Relaxed surfaces of AuIn3TlCs (P4/mmm)

Miller indices refer to the conventional cell with roughly a = 4.8 Å, c = 31.5 Å. A slab's termination, or an adsorbate's site, needn't be the most stable one. Unless it was free, the lattice is the bulk crystal's, which may come from another functional.

A (001) slab (4 Au, 4 Cs, 12 In and 4 Tl atoms), relaxed in r2SCAN+rVV10 with the first 16 atoms held:
24
Lattice="4.7656 0 0 0 4.7656 0 0 0 45.2786" pbc="T T F"
Au 0 0 13.112
In 2.383 0 14.68
In 0 2.383 14.68
Tl 2.383 2.383 16.638
Cs 0 0 18.034
Cs 2.383 2.383 20.926
Tl 0 0 22.364
In 2.383 0 24.274
In 0 2.383 24.274
Au 2.383 2.383 25.887
In 2.383 0 27.43
In 0 2.383 27.43
Au 0 0 29.007
In 2.383 0 30.585
In 0 2.383 30.585
Au 2.383 2.383 32.127
Cs 0 0 8.105
Tl 2.383 2.383 9.568
In 2.383 0 11.534
In 0 2.383 11.534
In 2.383 0 33.749
In 0 2.383 33.749
Tl 0 0 35.663
Cs 2.383 2.383 37.185

A (103) slab (12 Au, 12 Cs, 36 In and 12 Tl atoms), relaxed in r2SCAN+rVV10 with the first 27 atoms held:
72
Lattice="4.7656 0 0 0 34.8569 0 0 0 29.3275" pbc="T T F"
In 0 12.08 12.441
In 2.383 29.518 12.445
Tl 0 6.483 12.536
In 2.383 18.814 12.856
Au 0 30.948 13.088
In 2.383 8.225 13.319
Tl 0 20.555 13.639
In 0 14.958 13.735
In 2.383 32.377 13.731
Tl 2.383 26.755 13.815
Cs 2.383 4.194 14.119
Au 2.383 16.365 14.367
In 2.383 11.103 14.614
In 0 28.541 14.618
In 0 17.836 15.029
Cs 0 0.58 15.107
Au 0 12.542 15.261
Cs 0 24.504 15.415
In 0 7.248 15.493
In 2.383 13.981 15.908
In 0 31.4 15.904
Au 2.383 8.719 16.154
Cs 2.383 20.89 16.402
Tl 2.383 33.186 16.707
In 0 10.126 16.787
In 2.383 27.564 16.791
Tl 0 4.529 16.883
Tl 0 8.981 7.804
Tl 2.383 30.751 8.215
In 2.383 20.498 8.631
Tl 0 22.467 8.917
In 2.383 10.486 9.039
Au 0 32.589 9.018
In 2.383 33.843 9.394
Cs 2.383 6.565 9.547
In 0 16.821 9.5
Cs 0 2.005 9.644
Au 2.383 18.201 10.115
In 2.383 13.109 10.203
In 0 30.244 10.413
In 0 19.772 10.626
Cs 0 26.637 10.632
Au 0 14.441 10.942
In 0 9.287 11.023
In 2.383 15.861 11.608
In 0 33.382 11.711
Au 2.383 10.646 11.897
Cs 2.383 22.848 11.869
Tl 2.383 0.401 12.139
In 2.383 16.91 17.149
Au 0 29.05 17.35
In 2.383 6.31 17.604
In 0 13.058 18.019
Tl 0 18.571 18.156
In 2.383 30.374 18.212
Tl 2.383 24.685 18.588
In 0 26.509 18.639
Au 2.383 14.495 18.665
In 2.383 9.33 18.901
Cs 2.383 2.563 19.152
In 0 15.755 19.408
Au 0 10.76 19.563
Cs 0 32.881 19.782
In 0 5.485 19.885
In 0 29.024 20.228
Au 2.383 6.937 20.311
In 2.383 12.21 20.283
In 2.383 27.045 20.806
In 0 8.377 20.949
Cs 2.383 18.093 21.082
Cs 0 24.058 21.55
Tl 2.383 30.232 21.59

A (102) slab (12 Au, 12 Cs, 36 In and 12 Tl atoms), relaxed in r2SCAN+rVV10 with the first 24 atoms held:
72
Lattice="4.7656 0 0 0 33.1881 0 0 0 29.3252" pbc="T T F"
Tl 0 7.494 12.755
In 0 16.052 12.833
In 0 32.637 12.83
Cs 0 25.736 13.249
In 2.383 9.323 13.303
Au 2.383 17.53 13.276
Tl 2.383 1.324 13.393
In 0 19.075 13.74
In 2.383 12.346 14.21
In 2.383 28.95 14.212
Cs 2.383 5.432 14.624
Au 0 13.857 14.663
Cs 2.383 22.282 14.701
Au 0 30.451 14.663
In 2.383 15.368 15.116
In 2.383 31.952 15.113
In 0 8.638 15.586
Tl 2.383 26.389 15.932
Au 2.383 10.184 16.049
In 2.383 18.391 16.022
Cs 0 1.978 16.076
In 0 11.661 16.492
In 0 28.265 16.495
Tl 0 20.22 16.57
Tl 0 9.342 7.624
Cs 0 28.332 7.955
In 0 0.546 8.363
Tl 2.383 2.571 8.358
In 0 17.295 8.539
In 2.383 10.89 8.781
Au 2.383 18.832 8.966
In 0 20.31 9.061
Cs 2.383 23.355 9.388
Cs 2.383 7.01 9.591
In 2.383 13.661 9.566
In 2.383 30.473 9.821
Au 0 15.076 10.164
Au 0 31.741 10.217
In 2.383 0.25 10.504
In 2.383 16.585 10.623
In 0 10.003 10.833
Tl 2.383 27.702 10.99
Cs 0 3.348 11.27
Au 2.383 11.497 11.571
In 2.383 19.785 11.573
Tl 0 21.687 11.85
In 0 12.95 11.957
In 0 29.504 12.006
In 0 31.398 17.319
In 0 14.763 17.368
Tl 0 6.027 17.476
In 2.383 7.929 17.752
Au 2.383 16.217 17.754
Cs 0 24.365 18.055
Tl 2.383 0.012 18.335
In 0 17.711 18.493
In 2.383 11.128 18.702
In 2.383 27.464 18.821
Au 0 29.161 19.108
Au 0 12.638 19.161
In 2.383 30.428 19.504
Cs 2.383 20.703 19.734
In 2.383 14.053 19.759
Cs 2.383 4.359 19.937
In 0 7.403 20.264
Au 2.383 8.882 20.359
In 2.383 16.823 20.544
In 0 10.418 20.786
Tl 2.383 25.142 20.967
In 0 27.168 20.962
Cs 0 32.569 21.37
Tl 0 18.372 21.701

A (100) slab (12 Au, 12 Cs, 36 In and 12 Tl atoms), relaxed in r2SCAN+rVV10 with the first 24 atoms held:
72
Lattice="4.7656 0 0 0 31.79 0 0 0 28.2939" pbc="T T F"
Au 0 0 12.956
In 2.383 1.567 12.956
Cs 0 4.922 12.956
Tl 0 9.252 12.956
In 2.383 11.162 12.956
In 2.383 14.317 12.956
Au 0 15.895 12.956
In 2.383 17.473 12.956
In 2.383 20.628 12.956
Tl 0 22.538 12.956
Cs 0 26.868 12.956
In 2.383 30.223 12.956
In 0 1.567 15.338
Tl 2.383 3.526 15.338
Cs 2.383 7.814 15.338
In 0 11.162 15.338
Au 2.383 12.775 15.338
In 0 14.317 15.338
In 0 17.473 15.338
Au 2.383 19.015 15.338
In 0 20.628 15.338
Cs 2.383 23.976 15.338
Tl 2.383 28.264 15.338
In 0 30.223 15.338
Cs 0 4.445 7.382
Cs 0 27.345 7.382
Tl 0 9.507 7.691
Tl 0 22.283 7.691
In 2.383 11.456 8.12
In 2.383 20.334 8.12
In 2.383 14.372 8.18
In 2.383 17.419 8.18
In 2.383 1.479 8.287
In 2.383 30.311 8.287
Au 0 15.895 8.404
Au 0 0 8.486
Cs 2.383 7.976 10.249
Cs 2.383 23.814 10.249
Tl 2.383 3.7 10.332
Tl 2.383 28.09 10.332
In 0 11.111 10.436
In 0 20.679 10.436
In 0 14.254 10.649
In 0 17.536 10.649
In 0 1.689 10.696
Au 2.383 12.756 10.653
Au 2.383 19.034 10.653
In 0 30.101 10.696
Au 0 0 17.637
Au 0 15.895 17.637
In 2.383 11.117 17.655
In 2.383 14.328 17.675
In 2.383 17.462 17.675
In 2.383 20.673 17.655
In 2.383 1.581 17.826
In 2.383 30.209 17.826
Cs 0 4.849 17.956
Tl 0 9.201 17.952
Tl 0 22.589 17.952
Cs 0 26.941 17.956
Au 2.383 12.819 19.948
Au 2.383 18.971 19.948
In 0 1.464 20.096
In 0 11.387 20.137
In 0 14.434 20.146
In 0 17.356 20.146
In 0 20.403 20.137
In 0 30.326 20.096
Tl 2.383 3.418 20.499
Tl 2.383 28.372 20.499
Cs 2.383 8.427 20.904
Cs 2.383 23.363 20.904

A (101) slab (12 Au, 12 Cs, 36 In and 12 Tl atoms), relaxed in r2SCAN+rVV10 with the first 26 atoms held:
72
Lattice="4.7656 0 0 0 32.1452 0 0 0 30.3452" pbc="T T F"
Cs 2.383 23.358 12.729
Tl 0 8.443 12.903
In 2.383 10.332 13.186
Tl 2.383 27.599 13.365
In 2.383 13.453 13.654
In 0 29.535 13.655
Au 0 15.013 13.888
In 0 0.49 14.12
In 2.383 16.573 14.122
Tl 2.383 2.427 14.41
In 2.383 19.694 14.589
Tl 0 21.582 14.873
Cs 2.383 6.668 15.046
In 0 9.978 15.542
Cs 0 25.864 15.514
Au 2.383 11.574 15.782
In 0 13.099 16.01
In 2.383 29.182 16.012
Au 0 30.732 16.244
In 2.383 0.137 16.477
In 0 16.22 16.478
Au 2.383 17.745 16.707
In 0 19.341 16.946
Cs 0 3.455 16.974
Cs 2.383 22.652 17.442
Tl 0 7.737 17.616
Tl 0 9.779 7.598
Tl 2.383 28.841 8.105
In 2.383 11.508 8.457
In 2.383 14.352 8.986
In 0 30.494 8.982
In 0 1.222 9.45
Tl 2.383 3.163 9.377
Au 0 15.808 9.405
In 2.383 17.372 9.389
Cs 2.383 7.615 9.758
In 2.383 20.273 9.853
Tl 0 22.299 9.863
Cs 0 26.742 10.346
In 0 10.68 10.686
Au 2.383 12.279 11.164
In 2.383 29.907 11.204
In 0 13.778 11.339
Au 0 31.456 11.629
In 2.383 0.897 11.68
In 0 17.016 11.887
Cs 0 4.152 12.11
Au 2.383 18.487 12.086
In 0 20.154 12.139
In 2.383 9.607 17.828
Tl 2.383 26.731 18.241
In 0 28.709 18.202
In 2.383 12.736 18.34
Au 0 14.291 18.514
In 0 32.046 18.726
In 2.383 15.83 18.752
In 2.383 19.017 19.244
Tl 2.383 1.876 19.431
Tl 0 20.885 19.872
Cs 2.383 6.367 20.319
In 0 9.403 20.297
Au 2.383 10.883 20.356
Au 0 29.968 20.646
In 0 12.43 20.761
In 2.383 28.459 20.752
Cs 0 25.388 20.898
In 2.383 31.393 20.895
In 0 15.301 21.227
Au 2.383 16.927 21.237
In 0 18.298 21.584
Cs 0 1.696 22.47
Cs 2.383 20.833 22.905

A (210) slab (20 Au, 20 Cs, 60 In and 20 Tl atoms), relaxed in r2SCAN+rVV10 with the first 48 atoms held:
120
Lattice="10.6561 0 0 0 31.79 0 0 0 25.9705" pbc="T T F"
In 4.262 1.567 11.387
Tl 9.591 3.526 11.387
Cs 9.591 7.814 11.387
In 4.262 11.162 11.387
Au 9.591 12.775 11.387
In 4.262 14.317 11.387
In 4.262 17.473 11.387
Au 9.591 19.015 11.387
In 4.262 20.628 11.387
Cs 9.591 23.976 11.387
Tl 9.591 28.264 11.387
In 4.262 30.223 11.387
Au 2.131 0 12.452
In 7.459 1.567 12.452
Cs 2.131 4.922 12.452
Tl 2.131 9.252 12.452
In 7.459 11.162 12.452
In 7.459 14.317 12.452
Au 2.131 15.895 12.452
In 7.459 17.473 12.452
In 7.459 20.628 12.452
Tl 2.131 22.538 12.452
Cs 2.131 26.868 12.452
In 7.459 30.223 12.452
In 0 1.567 13.518
Tl 5.328 3.526 13.518
Cs 5.328 7.814 13.518
In 0 11.162 13.518
Au 5.328 12.775 13.518
In 0 14.317 13.518
In 0 17.473 13.518
Au 5.328 19.015 13.518
In 0 20.628 13.518
Cs 5.328 23.976 13.518
Tl 5.328 28.264 13.518
In 0 30.223 13.518
Au 8.525 0 14.584
In 3.197 1.567 14.584
Cs 8.525 4.922 14.584
Tl 8.525 9.252 14.584
In 3.197 11.162 14.584
In 3.197 14.317 14.584
Au 8.525 15.895 14.584
In 3.197 17.473 14.584
In 3.197 20.628 14.584
Tl 8.525 22.538 14.584
Cs 8.525 26.868 14.584
In 3.197 30.223 14.584
Cs 0.238 2.837 6.877
Cs 0.238 28.953 6.877
Tl 0.202 13.166 7.637
Tl 0.202 18.624 7.637
Cs 3.041 9.02 8.144
Cs 3.041 22.77 8.144
In 5.186 1.463 8.246
In 4.81 14.483 8.165
In 4.81 17.308 8.165
In 5.186 30.327 8.246
In 5.841 11.827 8.628
In 5.841 19.963 8.628
Au 10.011 15.895 8.845
Au 10.213 0 8.887
Tl 3.177 3.522 9.116
Tl 3.177 28.268 9.116
In 8.123 1.72 9.209
In 8.794 10.987 9.247
In 8.011 14.012 9.219
In 8.011 17.778 9.219
In 8.794 20.803 9.247
In 8.123 30.07 9.209
Au 3.034 12.735 9.407
Au 3.034 19.055 9.407
Cs 6.408 5.033 9.912
Cs 6.408 26.757 9.912
Tl 6.396 9.221 10.053
Tl 6.396 22.569 10.053
In 1.191 1.609 10.372
In 0.964 11.099 10.359
In 1.04 14.342 10.442
Au 6.315 15.895 10.384
In 1.04 17.448 10.442
In 0.964 20.691 10.359
In 1.191 30.181 10.372
Au 6.316 0 10.496
In 6.436 1.62 15.496
Au 1.122 12.816 15.483
Au 1.122 18.974 15.483
In 6.436 30.17 15.496
In 6.199 11.042 15.584
In 6.326 14.358 15.605
In 6.326 17.432 15.605
In 6.199 20.748 15.584
Tl 1.259 3.669 15.808
Tl 1.259 28.121 15.808
Cs 1.063 7.7 16.144
Cs 1.063 24.09 16.144
Au 4.435 0 16.599
In 9.889 1.491 16.646
In 9.889 30.299 16.646
Au 4.28 15.895 16.675
In 10.037 10.941 16.794
In 9.916 14.457 16.779
In 9.916 17.333 16.779
In 10.037 20.849 16.794
Au 7.949 12.613 16.89
Au 7.949 19.177 16.89
Tl 4.347 9.209 17.014
Tl 4.347 22.581 17.014
In 2.125 1.426 17.615
Cs 4.627 4.454 17.566
Cs 4.627 27.336 17.566
In 2.125 30.364 17.615
In 2.251 11.284 17.691
In 2.221 14.313 17.699
In 2.221 17.477 17.699
In 2.251 20.506 17.691
Tl 7.33 1.55 18.363
Tl 7.33 30.24 18.363
Cs 5.54 13.019 19.295
Cs 5.54 18.771 19.295

A (201) slab (20 Au, 20 Cs, 60 In and 20 Tl atoms), relaxed in r2SCAN+rVV10 with the first 44 atoms held:
120
Lattice="4.7656 0 0 0 63.7584 0 0 0 28.0445" pbc="T T F"
Au 2.383 44.262 11.889
In 2.383 13.921 12.004
In 0 45.8 12.004
Au 0 15.494 12.122
In 2.383 17.067 12.24
In 0 48.947 12.24
Au 2.383 50.485 12.355
In 2.383 20.215 12.476
In 0 52.094 12.476
Tl 0 22.119 12.619
Cs 2.383 55.432 12.726
Cs 0 26.436 12.942
Tl 2.383 59.708 13.047
In 2.383 29.782 13.193
In 0 61.661 13.193
Au 0 31.345 13.31
In 0 1.029 13.427
In 2.383 32.908 13.427
Tl 2.383 2.982 13.574
Cs 0 36.253 13.678
Cs 2.383 7.257 13.894
Tl 0 40.571 14.002
In 0 10.596 14.144
In 2.383 42.475 14.144
Au 2.383 12.205 14.265
In 0 13.743 14.38
In 2.383 45.622 14.38
Au 0 47.195 14.498
In 0 16.889 14.616
In 2.383 48.769 14.616
Au 2.383 18.428 14.731
In 0 20.036 14.852
In 2.383 51.916 14.852
Tl 0 53.82 14.995
Cs 2.383 23.375 15.102
Cs 0 58.138 15.318
Tl 2.383 27.651 15.423
In 0 29.604 15.569
In 2.383 61.483 15.569
Au 0 63.046 15.686
In 2.383 0.851 15.803
In 0 32.73 15.803
Tl 2.383 34.683 15.95
Cs 0 4.196 16.054
Cs 0 27.773 7.343
Tl 2.383 60.519 7.74
Cs 0 36.292 8.124
Cs 2.383 8.247 8.371
Tl 2.383 3.373 8.464
In 0 62.273 8.487
In 0 1.419 8.741
In 2.383 30.331 8.682
In 2.383 33.279 8.656
Tl 0 41.206 8.765
Au 0 31.793 8.852
In 2.383 43.09 9.323
In 0 11.133 9.377
Au 2.383 12.569 9.641
In 0 14.183 9.575
In 2.383 46.051 9.559
In 0 17.16 9.776
Cs 2.383 23.258 9.797
In 2.383 49.139 9.78
Au 0 47.568 9.853
Tl 0 54.104 10.019
Au 2.383 18.728 10.072
In 0 20.234 10.075
In 2.383 52.135 10.082
Cs 0 58.597 10.068
Tl 2.383 27.842 10.387
In 2.383 61.845 10.718
In 2.383 1.282 10.937
In 0 29.868 10.92
Tl 2.383 35.222 10.984
Au 0 63.434 11.044
Cs 0 4.573 11.094
In 0 33.222 11.203
Cs 2.383 39.496 11.223
Tl 0 8.812 11.397
In 0 42.639 11.623
In 2.383 10.708 11.799
In 2.383 10.335 16.463
Cs 2.383 39.039 16.547
Tl 0 8.413 16.575
Au 2.383 43.863 16.554
In 0 45.34 16.647
In 2.383 13.544 16.728
In 0 42.196 16.663
Au 0 15.113 16.801
In 2.383 16.658 16.917
In 0 48.67 16.929
Au 2.383 50.152 17.013
In 2.383 19.89 17.194
In 0 51.804 17.409
Tl 0 21.808 17.647
In 2.383 29.476 17.932
In 0 61.386 17.941
Au 0 30.993 17.984
Tl 2.383 59.398 17.979
In 0 0.645 18.129
Cs 2.383 54.968 18.076
Cs 0 26.431 18.189
In 2.383 32.496 18.151
Tl 2.383 2.594 18.512
Au 2.383 11.836 18.861
In 2.383 42.309 18.947
In 0 10.366 18.952
Cs 0 35.411 18.997
Au 0 46.802 18.99
In 0 13.412 19.143
In 2.383 45.248 19.132
Tl 0 40.357 19.247
Au 2.383 17.947 19.307
In 2.383 48.302 19.331
Cs 2.383 7.331 19.44
In 0 16.343 19.401
In 0 19.368 19.54
In 2.383 51.211 19.626
Tl 0 52.958 20.43
Cs 2.383 21.966 20.7

A (201) slab (20 Au, 20 Cs, 60 In and 20 Tl atoms), relaxed in r2SCAN+rVV10 with the first 45 atoms held:
120
Lattice="4.7656 0 0 0 63.7584 0 0 0 28.892" pbc="T T F"
In 2.383 17.067 12.24
In 0 48.947 12.24
Au 2.383 50.485 12.355
In 2.383 20.215 12.476
In 0 52.094 12.476
Tl 0 22.119 12.619
Cs 2.383 55.432 12.726
Cs 0 26.436 12.942
Tl 2.383 59.708 13.047
In 2.383 29.782 13.193
In 0 61.661 13.193
Au 0 31.345 13.31
In 0 1.029 13.427
In 2.383 32.908 13.427
Tl 2.383 2.982 13.574
Cs 0 36.253 13.678
Cs 2.383 7.257 13.894
Tl 0 40.571 14.002
In 0 10.596 14.144
In 2.383 42.475 14.144
Au 2.383 12.205 14.265
In 0 13.743 14.38
In 2.383 45.622 14.38
Au 0 47.195 14.498
In 0 16.889 14.616
In 2.383 48.769 14.616
Au 2.383 18.428 14.731
In 0 20.036 14.852
In 2.383 51.916 14.852
Tl 0 53.82 14.995
Cs 2.383 23.375 15.102
Cs 0 58.138 15.318
Tl 2.383 27.651 15.423
In 0 29.604 15.569
In 2.383 61.483 15.569
Au 0 63.046 15.686
In 2.383 0.851 15.803
In 0 32.73 15.803
Tl 2.383 34.683 15.95
Cs 0 4.196 16.054
Cs 2.383 38.959 16.27
Tl 0 8.514 16.378
In 2.383 10.418 16.521
In 0 42.297 16.521
Au 2.383 43.906 16.641
Cs 0 27.815 7.309
Cs 0 36.295 8.106
Cs 2.383 8.648 8.297
In 2.383 33.274 8.649
In 2.383 30.345 8.726
Tl 0 41.182 8.751
Au 0 31.792 8.876
In 2.383 43.064 9.36
In 0 11.244 9.45
In 0 14.265 9.601
In 2.383 46.005 9.605
Au 2.383 12.661 9.695
In 0 17.195 9.815
Cs 2.383 23.279 9.803
In 2.383 49.1 9.808
Au 0 47.507 9.906
Tl 0 54.091 10.011
Cs 0 58.918 10.007
Au 2.383 18.75 10.079
In 0 20.263 10.053
In 2.383 52.115 10.07
Tl 2.383 27.829 10.368
Cs 0 4.201 10.776
In 2.383 61.897 10.84
In 0 29.853 10.932
Tl 2.383 35.233 10.973
Au 0 63.392 11.025
In 2.383 1.137 11.064
In 0 33.241 11.215
Cs 2.383 39.476 11.211
Tl 0 8.81 11.345
In 0 42.592 11.61
In 2.383 10.724 11.809
Au 2.383 44.229 11.962
In 0 45.707 12.048
In 2.383 13.964 12.078
Au 0 15.516 12.191
In 2.383 13.587 16.72
In 0 45.389 16.673
Au 0 15.138 16.808
In 2.383 16.696 16.94
In 0 48.661 16.947
Au 2.383 50.145 17.013
In 2.383 19.93 17.183
In 0 51.802 17.407
Tl 0 21.82 17.607
Cs 0 26.086 17.885
In 0 61.373 17.927
In 2.383 29.367 18.042
Au 0 30.959 17.968
Tl 2.383 59.379 17.97
In 0 0.633 18.141
Cs 2.383 54.959 18.08
In 2.383 32.532 18.273
Tl 2.383 2.6 18.508
In 0 10.417 18.898
Au 2.383 11.93 18.895
Cs 0 35.765 18.892
In 2.383 42.241 18.905
Tl 0 40.28 18.975
Au 0 46.796 19.037
In 0 13.487 19.186
In 2.383 45.231 19.199
Cs 2.383 7.385 19.316
Au 2.383 18.05 19.307
In 2.383 48.298 19.342
In 0 16.446 19.371
In 0 19.486 19.601
In 2.383 51.206 19.625
In 0 29.222 20.286
Tl 0 52.948 20.438
Tl 2.383 27.291 20.544
In 0 32.122 20.535
Cs 2.383 22.368 20.63
Tl 2.383 33.843 21.272

A (203) slab (20 Au, 20 Cs, 60 In and 20 Tl atoms), relaxed in r2SCAN+rVV10 with the first 42 atoms held:
120
Lattice="4.7656 0 0 0 65.1676 0 0 0 28.0037" pbc="T T F"
Cs 2.383 54.931 11.942
In 0 12.4 12.147
Tl 2.383 33.933 12.105
In 2.383 44.984 12.147
Cs 0 2.711 12.411
Au 0 46.523 12.493
Cs 0 25.168 12.576
In 0 15.479 12.839
In 2.383 48.062 12.839
Tl 2.383 59.114 12.882
Cs 2.383 38.116 13.045
Au 2.383 16.984 13.178
In 2.383 28.441 13.312
In 0 61.025 13.312
Tl 0 6.936 13.361
In 0 18.558 13.532
In 2.383 51.142 13.532
Au 0 29.97 13.656
In 2.383 8.799 13.78
In 0 41.382 13.78
In 2.383 31.499 14
Tl 0 53.005 13.951
In 0 64.083 14
Au 2.383 42.957 14.134
Cs 2.383 21.824 14.266
Tl 2.383 0.826 14.429
In 2.383 11.878 14.472
In 0 44.461 14.472
Cs 0 34.772 14.736
Au 0 13.417 14.818
Cs 0 57.229 14.901
In 2.383 14.956 15.164
Tl 2.383 26.007 15.207
In 0 47.54 15.164
Cs 2.383 5.01 15.37
Au 2.383 49.045 15.503
In 0 27.918 15.637
In 2.383 60.502 15.637
Tl 0 38.997 15.685
In 2.383 18.035 15.857
In 0 50.619 15.857
Au 0 62.031 15.98
Cs 2.383 40.371 7.697
Tl 2.383 60.782 7.653
Tl 0 8.465 8.144
In 0 16.53 8.491
In 0 19.587 8.701
Au 2.383 18.062 8.779
Cs 2.383 22.696 8.771
In 0 62.306 8.763
In 2.383 29.499 8.969
Tl 0 54.059 8.989
In 2.383 52.116 9.117
In 2.383 10.051 9.211
Au 0 30.99 9.28
In 2.383 32.505 9.324
In 0 42.735 9.289
In 0 65.154 9.407
Cs 0 35.536 9.534
Tl 2.383 1.952 9.584
Au 2.383 44.14 9.576
In 2.383 12.908 9.741
In 0 45.744 9.716
Cs 0 58.5 9.751
Cs 2.383 6.204 10.206
Au 0 14.381 10.204
Tl 2.383 26.833 10.197
In 0 48.598 10.458
In 2.383 15.908 10.598
Tl 0 40.025 10.769
Au 2.383 50.023 10.906
In 2.383 61.548 10.862
In 0 28.784 11.087
In 0 51.665 11.145
In 0 9.318 11.298
In 2.383 19.146 11.306
Tl 0 21.045 11.409
In 2.383 41.886 11.466
Au 0 63.091 11.452
In 2.383 64.66 11.607
In 0 32.045 11.797
Au 2.383 10.895 11.911
In 2.383 40.862 16.052
In 0 8.141 16.204
In 0 31.074 16.265
Au 2.383 9.803 16.361
Tl 0 19.942 16.46
In 2.383 63.59 16.474
In 0 11.247 16.665
In 2.383 44.095 16.709
Cs 2.383 53.735 16.783
Tl 2.383 32.992 17.059
Au 0 45.593 17.133
In 0 14.369 17.457
Cs 0 1.488 17.555
In 2.383 47.073 17.629
Cs 0 24.367 17.741
Tl 2.383 58.16 17.723
Au 2.383 15.862 17.811
In 2.383 27.39 18.022
In 0 59.979 17.989
In 0 17.332 18.064
Au 0 28.943 18.171
In 2.383 49.953 18.198
Tl 0 5.809 18.313
Cs 2.383 37.474 18.323
In 2.383 7.79 18.418
In 0 40.518 18.401
In 2.383 30.339 18.492
Au 2.383 42.047 18.562
In 0 62.849 18.632
Tl 0 51.739 18.897
In 0 43.573 19.021
In 2.383 10.646 19.135
Au 0 12.215 19.247
Cs 2.383 19.684 19.572
In 2.383 13.738 19.657
Tl 2.383 64.439 19.651
Cs 0 32.752 20.077
Cs 0 56.425 20.096

A (203) slab (20 Au, 20 Cs, 60 In and 20 Tl atoms), relaxed in r2SCAN+rVV10 with the first 52 atoms held:
120
Lattice="4.7656 0 0 0 65.1676 0 0 0 29.857" pbc="T T F"
In 0 12.4 12.411
In 2.383 44.984 12.411
Cs 0 2.711 12.674
Cs 0 25.168 12.839
Au 0 46.523 12.757
In 0 15.479 13.103
In 2.383 48.062 13.103
Tl 2.383 59.114 13.146
Cs 2.383 38.116 13.309
Au 2.383 16.984 13.441
Tl 0 6.936 13.624
In 2.383 28.441 13.575
In 0 61.025 13.575
In 0 18.558 13.795
In 2.383 51.142 13.795
Au 0 29.97 13.919
In 2.383 8.799 14.043
In 0 41.382 14.043
Tl 0 53.005 14.214
In 2.383 31.499 14.263
In 0 64.083 14.263
Au 2.383 42.957 14.397
Cs 2.383 21.824 14.53
Tl 2.383 0.826 14.693
In 2.383 11.878 14.736
In 0 44.461 14.736
Cs 0 34.772 14.999
Au 0 13.417 15.082
Cs 0 57.229 15.164
In 2.383 14.956 15.428
In 0 47.54 15.428
Tl 2.383 26.007 15.471
Cs 2.383 5.01 15.633
Au 2.383 49.045 15.766
In 0 27.918 15.9
Tl 0 38.997 15.949
In 2.383 60.502 15.9
In 2.383 18.035 16.12
In 0 50.619 16.12
Au 0 62.031 16.244
In 0 8.276 16.368
In 2.383 40.86 16.368
Tl 0 19.898 16.539
In 0 30.977 16.588
In 2.383 63.56 16.588
Au 2.383 9.85 16.722
Cs 2.383 53.885 16.855
Tl 2.383 32.887 17.018
In 0 11.355 17.06
In 2.383 43.939 17.06
Cs 0 1.666 17.324
Au 0 45.478 17.406
Cs 0 27.389 7.449
Cs 2.383 40.309 7.972
Tl 0 8.451 8.436
In 0 16.575 8.805
In 0 19.609 8.924
Au 2.383 18.111 9.034
Cs 2.383 22.615 9.181
In 2.383 29.648 9.248
In 2.383 10.093 9.426
In 0 42.729 9.465
Au 0 31.061 9.577
In 2.383 32.568 9.558
Cs 0 35.636 9.659
Au 2.383 44.093 9.852
In 2.383 12.919 10.039
In 0 45.709 9.989
Cs 0 59.177 10.013
Au 0 14.393 10.478
Tl 2.383 26.918 10.485
Cs 2.383 6.412 10.603
In 0 48.57 10.715
In 2.383 15.931 10.835
Tl 0 40.041 11.02
Au 2.383 50.063 11.204
In 0 28.842 11.345
In 0 51.578 11.343
In 2.383 61.732 11.378
In 0 9.355 11.568
In 2.383 19.135 11.599
Cs 2.383 54.549 11.587
Tl 0 21.027 11.702
In 2.383 41.876 11.742
Au 0 63.145 11.694
In 2.383 64.699 11.899
In 0 32.125 12.112
Au 2.383 10.884 12.163
Tl 2.383 34.094 12.205
Cs 0 24.105 17.617
In 0 14.484 17.724
In 2.383 46.966 17.853
Au 2.383 15.95 18.003
Tl 2.383 58.037 17.964
In 0 60.001 18.168
In 2.383 27.31 18.302
Tl 0 5.92 18.487
Au 0 28.902 18.475
In 2.383 49.842 18.456
In 0 17.518 18.617
Cs 2.383 37.479 18.604
In 2.383 7.871 18.715
In 0 40.432 18.706
Au 2.383 41.939 18.944
In 0 62.937 18.869
In 2.383 30.375 19.006
Tl 0 51.662 19.118
In 0 43.488 19.336
In 2.383 10.788 19.447
Au 0 12.378 19.599
Tl 2.383 64.79 19.578
Cs 2.383 20.534 19.716
Cs 0 33.319 19.967
In 2.383 13.797 20.109
Tl 2.383 24.872 20.411
In 0 26.809 20.479
In 2.383 16.621 20.749
In 0 29.615 21.218
Tl 0 18.263 21.782
Tl 2.383 31.283 22.137
